Relaxed structures from a DFT study of interstitial H in amorphous InGaZnO4 of low density (5.24 g/cm³)

They can include metastable forms and reference structures, such as a clean host or a free molecule. Learned potentials proposed many of the starting structures, and made any amorphous part.

A periodic cell (Ga24HIn24O96Zn24, charge -1), relaxed in HSE06:
169
Lattice="13.4899 0 0 0 13.4899 0 0 0 13.4899" pbc="T T T"
In 4.889 2.82 0.048
O 11.543 8.216 0.036
O 11.718 0.164 0.07
Ga 0.131 4.119 0.085
O 10.076 11.224 0.335
O 5.584 0.765 0.461
Zn 8.213 12.189 0.531
O 9.357 2.761 0.576
O 7.182 10.556 0.63
In 7.558 1.724 0.811
O 3.014 2.174 0.814
Ga 7.545 7.413 0.822
O 7.865 5.618 0.948
O 0.516 9.168 1.271
In 3.734 0.184 1.422
O 2.562 6.569 1.463
O 8.752 0.204 1.552
O 10.793 4.863 1.593
Zn 0.697 6.117 1.64
O 6.219 3.139 1.67
Ga 12.371 8.454 1.674
O 3.217 10.474 1.701
O 0.648 4.076 1.833
Zn 2.37 8.675 1.768
Zn 10.707 0.461 1.872
Ga 10.015 3.313 2.199
Ga 10.383 10.995 2.184
Ga 7.269 10.075 2.35
O 7.483 8.184 2.484
O 12.758 6.925 2.636
In 1.822 2.667 2.744
In 7.001 4.734 2.709
O 5.498 6.252 2.692
O 11.175 9.415 2.664
O 11.269 2.122 2.757
O 11.287 12.373 2.924
O 2.461 0.716 2.995
Ga 11.338 5.828 3.059
O 8.837 10.55 3.097
In 3.521 5.838 3.216
O 5.677 9.903 3.211
O 4.552 12.689 3.165
O 8.586 3.42 3.276
Ga 4.093 10.888 3.253
O 3.593 8.003 3.398
Ga 5.558 8.004 3.373
O 3.305 3.816 3.584
Zn 9.524 8.66 3.591
O 10.112 6.863 3.976
Ga 12.179 2.793 4.225
O 0.443 2.221 4.282
Ga 3.648 0.361 4.364
O 11.896 4.624 4.377
Zn 11.975 11.82 4.573
O 7.318 5.316 4.699
O 3.175 10.437 4.747
Zn 8.57 3.709 5.123
O 4.423 1.779 5.217
O 5.693 7.974 5.243
Zn 3.285 8.588 5.234
O 3.756 5.629 5.343
Ga 3.856 3.557 5.442
Zn 8.777 6.519 5.421
O 8.701 8.793 5.525
O 11.704 1.663 5.618
O 0.074 12.332 5.582
In 0.162 0.881 5.871
O 11.428 10.6 5.949
Zn 2.108 11.545 5.905
In 5.729 5.908 6.002
O 3.041 13.185 5.952
O 9.783 4.97 6.153
In 11.654 5.864 6.257
Ga 7.041 8.597 6.365
O 5.451 3.923 6.486
Ga 10.22 9.36 6.543
O 2.388 3.67 6.592
O 8.626 2.621 6.678
Zn 2.052 5.688 6.664
O 2.518 7.717 6.696
O 0.064 5.811 6.847
Zn 10.332 1.542 6.938
Zn 4.391 0.7 6.973
O 7.374 6.83 7.004
O 10.951 7.748 6.992
Zn 13.062 10.986 7.105
O 1.428 10.469 7.31
O 6.251 0.715 7.559
In 6.718 2.772 7.616
O 0.77 1.324 7.728
O 6.424 9.564 7.743
Ga 9.622 4.16 7.828
Ga 1.774 8.816 7.941
Ga 2.084 2.608 8.029
O 9.575 10.117 8.105
O 10.396 0.089 8.161
Zn 10.544 11.765 8.374
O 3.617 1.676 8.463
O 10.769 2.873 8.487
O 10.806 5.539 8.543
O 7.962 4.363 8.638
Zn 0.018 6.398 8.659
O 5.139 6.705 8.71
O 2.11 5.68 8.77
O 0.232 8.316 8.775
Zn 10.445 7.436 8.879
O 12.317 11.16 8.863
Zn 5.07 8.839 8.974
Ga 6.91 0.108 9.144
In 7.142 6.269 9.088
In 7.924 9.742 9.312
Ga 3.48 6.657 9.431
O 3.108 8.569 9.385
O 7.677 11.967 9.463
O 5.887 3.049 9.582
O 8.635 7.624 9.594
Zn 0.433 1.13 9.651
O 1.462 2.911 9.736
O 8.191 1.308 9.777
In 10.353 1.271 9.901
Ga 4.566 1.862 10.009
Zn 11.271 4.421 10.056
In 12.687 9.631 10.106
H 1.55 13.366 10.183
O 5.415 0.218 10.291
O 13.032 5.504 10.367
O 6.331 8.895 10.401
In 7.774 3.215 10.591
In 1.49 4.757 10.63
O 11.113 8.309 10.632
O 12.315 1.218 10.694
O 9.906 3.195 11.046
O 7.534 5.468 11.076
Ga 8.507 12.182 11.082
O 10.19 12.867 11.146
O 2.938 6.377 11.215
Zn 2.165 8.386 11.246
Zn 8.995 6.834 11.392
O 8.643 10.329 11.362
O 0.291 8.512 11.541
O 3.86 2.135 11.695
Zn 1.669 12.795 11.741
O 10.571 5.77 11.803
In 12.344 6.954 11.939
O 12.05 10.717 12.048
O 1.593 10.95 12.121
O 5.179 10.916 12.18
In 5.441 12.981 12.222
In 6.668 9.448 12.34
In 10.24 9.403 12.44
O 7.534 12.99 12.379
Ga 12.61 1.362 12.487
O 6.879 2.998 12.519
O 1.547 3.79 12.452
Ga 2.256 2.121 12.575
Ga 11.163 12.238 12.58
O 0.91 0.911 12.672
In 10.381 4.095 12.939
In 6.647 5.105 12.857
O 8.542 8.105 12.896
O 12.24 3.079 13.027
O 3.077 8.603 12.966
Zn 0.217 9.906 12.996
O 3.391 12.862 13.035
In 3.385 10.676 13.14
O 4.667 4.871 13.186
In 3.849 6.728 13.213
O 13.427 5.899 13.331
O 5.939 7.542 13.312
